Relaxed point defects in TeBa2Be2O3 (R32)

Each is one defect in a periodic cell, named by the atoms that it adds and removes. Nearby atoms may have rearranged, and its site needn't be the most stable one. Unless it was free, the lattice is the bulk crystal's, which may come from another functional.

Be in place of one Te atom (Ba12Be13O18Te5, charge -4), relaxed in r2SCAN:
48
Lattice="4.9937 -8.6493 0 -2.4968 -7.2077 7.8833 -7.4905 -1.4415 -7.8833" pbc="T T T"
Ba -2.503 -7.378 -5.991
Ba -5.086 -2.795 -5.992
O -5.527 -7.209 -3.973
O -0.53 -7.207 -3.994
Be -4.987 -5.766 -3.993
O -5.968 -4.575 -3.99
O -3.016 -2.894 -3.959
Be -2.503 -10.099 -3.923
O -3.485 -8.913 -3.891
Be -5 -8.65 -3.929
Be 0.001 -8.649 -3.916
O -3.468 -5.521 -3.908
Be -7.488 -4.328 -3.914
Be -2.486 -4.338 -3.914
O -3.033 -11.538 -3.804
O -0.99 -9.822 -3.833
Ba 0.017 -11.553 -2.11
Ba -2.457 -7.219 -2.107
Ba -5.066 -11.541 -2.034
Ba -7.577 -7.286 -1.938
Te -2.462 -12.876 -0.001
Te -4.873 -8.662 -0.025
Te -0.045 -8.653 0.004
Be -9.936 -8.617 -0.021
Te -2.564 -4.394 -0.029
Te 2.468 -4.341 0.011
Ba 2.645 -10.025 1.96
Ba -2.468 -10.117 2.106
Ba -5.081 -5.789 2.052
Ba -0.001 -5.749 2.059
O -0.975 -7.461 3.826
O -3.042 -5.759 3.772
O -0.984 -16.131 3.949
Be -2.487 -12.971 3.904
Be 2.488 -12.967 3.887
O -0.97 -12.719 3.879
Be -4.991 -8.658 3.907
Be 0.001 -8.65 3.915
O -3.478 -8.378 3.863
O 1.522 -8.404 3.928
Be -2.492 -7.193 3.913
O -0.986 -4.063 3.901
O -3.462 -11.786 3.979
O 1.513 -11.779 3.975
Be -0.002 -11.529 3.975
O -0.546 -10.086 3.996
Ba 0.158 -14.467 5.94
Ba -2.524 -9.924 5.988

Be in place of one Te atom (Ba12Be13O18Te5, charge +3, atomic moments summing to 0.3 μB), loosely relaxed in r2SCAN:
48
Lattice="4.9937 -8.6493 0 -2.4968 -7.2077 7.8833 -7.4905 -1.4415 -7.8833" pbc="T T T"
Ba -2.503 -7.119 -5.77
Ba -4.797 -2.859 -5.824
O -0.92 -9.796 -4.101
Be -4.95 -5.751 -4.051
O -5.952 -4.597 -4.082
O -3.422 -8.895 -4.002
Be 0.068 -8.612 -3.976
O -5.473 -7.193 -4.012
Be -2.423 -10.055 -3.941
Be -4.93 -8.625 -3.862
O -0.504 -7.181 -3.893
O -3.443 -5.472 -3.928
Be -7.45 -4.314 -3.935
Be -2.473 -4.269 -3.886
O -3.027 -2.84 -3.907
O -2.915 -11.502 -3.727
O -5.926 -9.779 -3.703
Ba -0.232 -11.611 -2.188
Ba -7.321 -7.213 -2.141
Ba -2.413 -7.114 -2.06
Ba -4.949 -11.537 -1.799
Be 2.23 -10.227 -0.538
Te -2.538 -3.891 -0.063
Te -2.513 -13.14 0.023
Te 0.375 -8.839 -0.048
Te -4.851 -8.568 -0.018
Te 2.449 -4.296 0.027
Ba -2.403 -10.168 2.024
Ba -4.951 -5.747 2.016
Ba 0.008 -5.705 2.045
Ba 2.519 -10.105 2.531
O -0.416 -10.065 3.834
O -0.96 -4.021 3.836
O -0.911 -16.055 3.865
Be -2.474 -12.948 3.897
O -0.965 -12.665 3.882
Be -4.943 -8.613 3.9
O -3.411 -8.407 3.872
Be -2.448 -7.217 3.925
O -2.97 -5.774 3.92
Be 2.54 -12.984 3.974
O -3.458 -11.762 3.956
Be 0.043 -11.519 3.999
Be 0.067 -8.618 3.984
O -0.928 -7.451 4.007
O 1.537 -11.838 4.188
Ba 0.05 -14.284 5.707
Ba -2.409 -10.062 5.695

Be in place of one Te atom (Ba12Be13O18Te5, charge -1, atomic moments summing to 0.3 μB), loosely relaxed in r2SCAN:
48
Lattice="4.9937 -8.6493 0 -2.4968 -7.2077 7.8833 -7.4905 -1.4415 -7.8833" pbc="T T T"
Ba -2.498 -7.3 -5.878
Ba -5.068 -2.834 -5.891
O -0.535 -7.204 -3.968
Be -4.988 -5.768 -3.986
O -5.962 -4.573 -3.976
O -3.037 -2.889 -3.975
O -3.026 -11.535 -3.901
Be -2.498 -10.09 -3.948
O -0.98 -9.827 -3.907
O -3.481 -8.905 -3.904
Be -4.999 -8.646 -3.91
Be 0.004 -8.643 -3.906
O -5.541 -7.207 -3.946
O -3.467 -5.525 -3.943
Be -7.48 -4.328 -3.912
Be -2.493 -4.332 -3.931
Ba -5.006 -11.534 -2.077
Ba 0.018 -11.543 -2.092
Ba -2.481 -7.2 -2.083
Ba -7.565 -7.261 -2.013
Te -2.491 -12.955 -0.016
Te -4.974 -8.651 -0.012
Te -0.008 -8.653 -0.006
Te -2.519 -4.344 -0.004
Ba 2.585 -10.056 2.002
Ba -2.491 -10.105 2.086
Ba -5.022 -5.773 2.072
Ba 0.008 -5.76 2.065
Be -2.487 -12.97 3.917
Be 2.502 -12.966 3.889
O -0.966 -12.726 3.929
O 1.526 -11.776 3.936
Be -4.996 -8.655 3.893
Be 0.004 -8.656 3.891
O -3.478 -8.389 3.891
O 1.521 -8.399 3.919
O -0.976 -7.466 3.88
Be -2.493 -7.205 3.931
O -3.029 -5.761 3.881
O -0.972 -4.071 3.928
O -0.977 -16.115 3.951
O -3.466 -11.78 3.958
Be 0.005 -11.532 3.974
O -0.544 -10.092 3.962
Ba 0.093 -14.455 5.875
Ba -2.507 -10.005 5.878
Te -0.001 -11.531 7.877
Be -2.495 -7.205 7.871

Be in place of one Te atom (Ba12Be13O18Te5, charge -3, atomic moments summing to 0.3 μB), relaxed in r2SCAN:
48
Lattice="4.9937 -8.6493 0 -2.4968 -7.2077 7.8833 -7.4905 -1.4415 -7.8833" pbc="T T T"
Ba -2.487 -7.346 -5.974
Ba -5.099 -2.804 -5.926
O -5.547 -7.206 -3.952
O -0.527 -7.202 -4.007
Be -4.988 -5.767 -3.985
O -5.955 -4.563 -3.954
O -3.018 -2.899 -3.987
Be -2.506 -10.087 -3.933
O -3.49 -8.902 -3.922
Be -5.009 -8.647 -3.916
Be 0.002 -8.642 -3.92
O -8.469 -5.489 -3.937
O -3.465 -5.533 -3.938
Be -7.473 -4.313 -3.896
Be -2.489 -4.344 -3.931
O -3.031 -11.527 -3.839
O -0.993 -9.811 -3.837
Ba -5.027 -11.6 -2.063
Ba 0.053 -11.494 -2.074
Ba -2.468 -7.222 -2.108
Ba -7.59 -7.244 -1.941
Te -2.446 -12.873 -0.014
Te -4.93 -8.689 -0.042
Te -0.035 -8.612 0.035
Te -2.558 -4.428 -0.014
Te 2.453 -4.332 0.009
Ba 2.618 -10.07 1.953
Ba -2.481 -10.107 2.101
Ba -5.054 -5.814 2.051
Ba -0.017 -5.721 2.068
O -3.477 -8.38 3.844
O -3.022 -5.757 3.784
O -0.985 -16.132 3.945
Be -2.481 -12.967 3.906
Be 2.494 -12.963 3.894
O -0.965 -12.725 3.882
O 1.517 -11.775 3.923
Be -4.99 -8.66 3.898
Be 0.006 -8.656 3.911
O 1.524 -8.409 3.925
O -0.972 -7.465 3.881
Be -2.49 -7.197 3.921
O -3.462 -11.784 3.979
Be -0.002 -11.531 3.968
O -0.55 -10.089 4.006
Ba 0.158 -14.476 5.92
Ba -2.546 -9.963 5.962
Be -2.46 -7.217 7.845
